Relaxed crystal structures

EuCu16Cd7Sn8Te24S8 (Cm), relaxed in r2SCAN+rVV10:
{"group": "Cm", "cell": {"a": 17.297, "b": 17.146, "c": 14.595, "beta": 125.61}, "sites": [["Eu", "2a", 0.1998, 0, 0.1671], ["Cd", "2a", 0.7362, 0, 0.2326], ["Cd", "4b", 0.4833, 0.2498, 0.23], ["Cd", "2a", 0.2344, 0, 0.7304], ["Cd", "2a", 0.7318, 0, 0.7279], ["Cd", "4b", 0.4837, 0.2504, 0.7297], ["Sn", "2a", -0.0081, 0, 0.2361], ["Sn", "2a", 0.5151, 0, 0.2391], ["Sn", "4b", 0.2531, 0.2492, 0.2371], ["Sn", "2a", 0.003, 0, 0.7354], ["Sn", "2a", 0.5005, 0, 0.7324], ["Sn", "4b", 0.2492, 0.2487, 0.7281], ["Cu", "4b", -0.0055, 0.1165, -0.0036], ["Cu", "4b", 0.4989, 0.1117, -0.0026], ["Cu", "4b", 0.2482, 0.362, -0.0024], ["Cu", "4b", 0.2509, 0.14, 0.0012], ["Cu", "4b", 0.0005, 0.1119, 0.5], ["Cu", "4b", 0.4968, 0.1119, 0.497], ["Cu", "4b", 0.2505, 0.3624, 0.5001], ["Cu", "4b", 0.2513, 0.1369, 0.496], ["Te", "2a", 0.3225, 0, 0.0789], ["Te", "2a", 0.7953, 0, 0.0916], ["Te", "4b", 0.5532, 0.2488, 0.0957], ["Te", "2a", 0.3019, 0, 0.594], ["Te", "2a", 0.8041, 0, 0.5957], ["Te", "4b", 0.5503, 0.2497, 0.5921], ["Te", "4b", 0.068, 0.1252, 0.3833], ["Te", "4b", 0.5689, 0.1253, 0.3846], ["Te", "4b", 0.3183, 0.3749, 0.384], ["Te", "4b", 0.3134, 0.1183, 0.3733], ["Te", "4b", 0.0695, 0.1239, 0.8873], ["Te", "4b", 0.566, 0.1252, 0.8807], ["Te", "4b", 0.312, 0.3727, 0.8762], ["Te", "4b", 0.3161, 0.1268, 0.8802], ["S", "2a", 0.012, 0, 0.0824], ["S", "2a", 0.5556, 0, 0.1014], ["S", "4b", 0.3005, 0.2513, 0.1041], ["S", "2a", 0.0508, 0, 0.6036], ["S", "2a", 0.5485, 0, 0.601], ["S", "4b", 0.3006, 0.2492, 0.5998]]}

GdCu16Cd7InSn7Te24S8 (Cm), relaxed in r2SCAN+rVV10:
{"group": "Cm", "cell": {"a": 17.217, "b": 17.142, "c": 14.61, "beta": 125.49}, "sites": [["Gd", "2a", 0.2084, 0, 0.1859], ["Cd", "2a", 0.7363, 0, 0.2303], ["Cd", "4b", 0.4852, 0.2524, 0.2321], ["Cd", "2a", 0.234, 0, 0.7286], ["Cd", "2a", 0.7338, 0, 0.7293], ["Cd", "4b", 0.4836, 0.2494, 0.731], ["In", "2a", -0.0065, 0, 0.2404], ["Sn", "2a", 0.5135, 0, 0.2405], ["Sn", "4b", 0.2526, 0.2508, 0.2343], ["Sn", "2a", 0.0035, 0, 0.7342], ["Sn", "2a", 0.5024, 0, 0.735], ["Sn", "4b", 0.2497, 0.2506, 0.7304], ["Cu", "4b", -0.0005, 0.114, -0.0008], ["Cu", "4b", 0.4993, 0.1116, -0.0011], ["Cu", "4b", 0.2495, 0.3624, -0.0012], ["Cu", "4b", 0.2506, 0.1401, -0.0004], ["Cu", "4b", 0.001, 0.1124, 0.5001], ["Cu", "4b", 0.499, 0.1117, 0.4991], ["Cu", "4b", 0.2504, 0.3621, 0.5001], ["Cu", "4b", 0.2518, 0.137, 0.4991], ["Te", "2a", 0.317, 0, 0.0848], ["Te", "2a", 0.7975, 0, 0.0922], ["Te", "4b", 0.5531, 0.2494, 0.0949], ["Te", "2a", 0.3037, 0, 0.5941], ["Te", "2a", 0.8042, 0, 0.5948], ["Te", "4b", 0.5503, 0.2491, 0.5942], ["Te", "4b", 0.0693, 0.1253, 0.3845], ["Te", "4b", 0.568, 0.1259, 0.3836], ["Te", "4b", 0.3183, 0.3746, 0.3839], ["Te", "4b", 0.3135, 0.1196, 0.3739], ["Te", "4b", 0.0688, 0.1242, 0.8843], ["Te", "4b", 0.5666, 0.1252, 0.882], ["Te", "4b", 0.3157, 0.374, 0.8801], ["Te", "4b", 0.316, 0.1265, 0.8792], ["S", "2a", 0.0268, 0, 0.0925], ["S", "2a", 0.5532, 0, 0.1026], ["S", "4b", 0.3013, 0.2509, 0.1031], ["S", "2a", 0.0504, 0, 0.6019], ["S", "2a", 0.5499, 0, 0.6026], ["S", "4b", 0.3007, 0.2498, 0.6015]]}

GdCu16Cd8Sn7Te23S8I (P1), relaxed in r2SCAN+rVV10:
{"group": "P1", "cell": {"a": 12.06, "b": 12.112, "c": 14.671, "alpha": 113.73, "beta": 114.31, "gamma": 89.98}, "sites": [["Gd", "1a", 0.3794, 0.0444, 0.1482], ["Cd", "1a", 0.239, 0.2552, 0.2555], ["Cd", "1a", 0.7312, 0.2329, 0.229], ["Cd", "1a", 0.2296, 0.7332, 0.231], ["Cd", "1a", 0.7306, 0.7402, 0.2298], ["Cd", "1a", 0.224, 0.2316, 0.7204], ["Cd", "1a", 0.7334, 0.2349, 0.7289], ["Cd", "1a", 0.2387, 0.7282, 0.7284], ["Cd", "1a", 0.7342, 0.7344, 0.7264], ["Sn", "1a", 0.0071, 0.0029, 0.2356], ["Sn", "1a", -0.005, 0.5057, 0.233], ["Sn", "1a", 0.5053, 0.5011, 0.2359], ["Sn", "1a", -0.0015, 0.0036, 0.7333], ["Sn", "1a", 0.5075, 0.0037, 0.7349], ["Sn", "1a", 0.0039, 0.5011, 0.7381], ["Sn", "1a", 0.5016, 0.502, 0.735], ["Cu", "1a", 0.3929, 0.1119, 0.9825], ["Cu", "1a", 0.9004, 0.1094, 0.0048], ["Cu", "1a", 0.3883, 0.6026, -0.0038], ["Cu", "1a", 0.8909, 0.6152, 0.0011], ["Cu", "1a", 0.3876, 0.1154, 0.5015], ["Cu", "1a", 0.885, 0.1132, 0.4998], ["Cu", "1a", 0.3898, 0.6181, 0.5026], ["Cu", "1a", 0.8876, 0.6119, 0.5009], ["Cu", "1a", 0.1124, 0.3853, 0.0017], ["Cu", "1a", 0.6199, 0.39, 0.0025], ["Cu", "1a", 0.1234, 0.8778, 0], ["Cu", "1a", 0.6142, 0.8848, -0.0065], ["Cu", "1a", 0.1066, 0.3875, 0.5009], ["Cu", "1a", 0.6104, 0.3927, 0.503], ["Cu", "1a", 0.1101, 0.8864, 0.4986], ["Cu", "1a", 0.6118, 0.8886, 0.4985], ["Te", "1a", 0.3062, 0.296, 0.0979], ["Te", "1a", 0.8068, 0.2983, 0.0946], ["Te", "1a", 0.3079, 0.7882, 0.0991], ["Te", "1a", 0.8054, 0.8045, 0.0951], ["Te", "1a", 0.3002, 0.3047, 0.5931], ["Te", "1a", 0.802, 0.304, 0.5938], ["Te", "1a", 0.3049, 0.8067, 0.5969], ["Te", "1a", 0.8019, 0.803, 0.5912], ["Te", "1a", 0.4494, 0.1919, 0.3863], ["Te", "1a", 0.9407, 0.1891, 0.3802], ["Te", "1a", 0.4431, 0.6909, 0.3808], ["Te", "1a", 0.9363, 0.6943, 0.3816], ["Te", "1a", 0.4426, 0.1987, 0.8712], ["Te", "1a", 0.9416, 0.1911, 0.8824], ["Te", "1a", 0.4449, 0.6904, 0.8847], ["Te", "1a", 0.9412, 0.6923, 0.8799], ["Te", "1a", 0.186, 0.4568, 0.3899], ["Te", "1a", 0.6936, 0.4402, 0.384], ["Te", "1a", 0.1944, 0.9423, 0.3849], ["I", "1a", 0.6689, 0.9512, 0.3644], ["Te", "1a", 0.1924, 0.4341, 0.8815], ["Te", "1a", 0.6955, 0.4434, 0.8818], ["Te", "1a", 0.1942, 0.9392, 0.8774], ["Te", "1a", 0.699, 0.9424, 0.8811], ["S", "1a", 0.0678, 0.0499, 0.1077], ["S", "1a", 0.5556, 0.0515, 0.091], ["S", "1a", 0.0498, 0.5472, 0.1024], ["S", "1a", 0.5541, 0.5481, 0.1037], ["S", "1a", 0.0447, 0.0459, 0.5986], ["S", "1a", 0.5509, 0.0505, 0.6006], ["S", "1a", 0.0498, 0.5509, 0.606], ["S", "1a", 0.5496, 0.5537, 0.6051]]}

Cu16Cd7InCmSn7Te24S8 (P1), relaxed in r2SCAN+rVV10:
{"group": "P1", "cell": {"a": 12.127, "b": 12.107, "c": 14.612, "alpha": 114.82, "beta": 113.75, "gamma": 89.55}, "sites": [["Cm", "1a", 0.2506, 0.1534, 0.1699], ["Cd", "1a", 0.7338, 0.2314, 0.2284], ["Cd", "1a", 0.2353, 0.7331, 0.2288], ["Cd", "1a", 0.7428, 0.7309, 0.2331], ["Cd", "1a", 0.236, 0.2338, 0.7319], ["Cd", "1a", 0.7317, 0.2324, 0.7272], ["Cd", "1a", 0.2363, 0.7328, 0.7306], ["Cd", "1a", 0.733, 0.7302, 0.7271], ["In", "1a", 0.5155, 0.0006, 0.2425], ["Sn", "1a", -0.0045, -0.0046, 0.2383], ["Sn", "1a", 0.0108, 0.4903, 0.2331], ["Sn", "1a", 0.5141, 0.5126, 0.2394], ["Sn", "1a", 0.0011, 0.0034, 0.7343], ["Sn", "1a", 0.4986, -0.0041, 0.7304], ["Sn", "1a", 0.0056, 0.501, 0.729], ["Sn", "1a", 0.5001, 0.5028, 0.7343], ["Cu", "1a", 0.3854, 0.1183, 0.0072], ["Cu", "1a", 0.8766, 0.1143, -0.0055], ["Cu", "1a", 0.3866, 0.6179, 0.002], ["Cu", "1a", 0.8846, 0.6109, -0.0014], ["Cu", "1a", 0.3897, 0.1125, 0.5031], ["Cu", "1a", 0.8915, 0.1119, 0.5011], ["Cu", "1a", 0.3779, 0.5954, 0.4865], ["Cu", "1a", 0.8929, 0.6093, 0.4983], ["Cu", "1a", 0.103, 0.394, -0.0072], ["Cu", "1a", 0.6065, 0.388, -0.0034], ["Cu", "1a", 0.1035, 0.8841, 0.9974], ["Cu", "1a", 0.6101, 0.8921, 0.0005], ["Cu", "1a", 0.1206, 0.3842, 0.488], ["Cu", "1a", 0.6183, 0.3934, 0.5053], ["Cu", "1a", 0.1138, 0.8858, 0.5001], ["Cu", "1a", 0.6159, 0.8853, 0.5016], ["Te", "1a", 0.3088, 0.3245, 0.0875], ["Te", "1a", 0.7981, 0.3064, 0.0941], ["Te", "1a", 0.3014, 0.8143, 0.1004], ["Te", "1a", 0.7962, 0.8006, 0.0921], ["Te", "1a", 0.3027, 0.303, 0.5966], ["Te", "1a", 0.8047, 0.3038, 0.5947], ["Te", "1a", 0.2995, 0.7946, 0.5896], ["Te", "1a", 0.8069, 0.8002, 0.5955], ["Te", "1a", 0.451, 0.1952, 0.3903], ["Te", "1a", 0.9424, 0.1952, 0.3839], ["Te", "1a", 0.4419, 0.6936, 0.3839], ["Te", "1a", 0.9504, 0.6847, 0.3805], ["Te", "1a", 0.4405, 0.188, 0.8816], ["Te", "1a", 0.9408, 0.1951, 0.883], ["Te", "1a", 0.442, 0.696, 0.8849], ["Te", "1a", 0.9385, 0.6862, 0.8774], ["Te", "1a", 0.201, 0.4023, 0.3522], ["Te", "1a", 0.6952, 0.444, 0.3846], ["Te", "1a", 0.1934, 0.9432, 0.3841], ["Te", "1a", 0.7, 0.9385, 0.3861], ["Te", "1a", 0.192, 0.4463, 0.8806], ["Te", "1a", 0.6887, 0.4415, 0.8801], ["Te", "1a", 0.1903, 0.9462, 0.8866], ["Te", "1a", 0.6873, 0.9388, 0.8777], ["S", "1a", 0.0235, 0.037, 0.0942], ["S", "1a", 0.5488, 0.0553, 0.106], ["S", "1a", 0.0478, 0.5541, 0.1042], ["S", "1a", 0.5513, 0.5572, 0.1023], ["S", "1a", 0.0528, 0.0502, 0.6042], ["S", "1a", 0.5502, 0.0477, 0.6024], ["S", "1a", 0.0563, 0.5469, 0.5967], ["S", "1a", 0.5459, 0.5515, 0.6021]]}
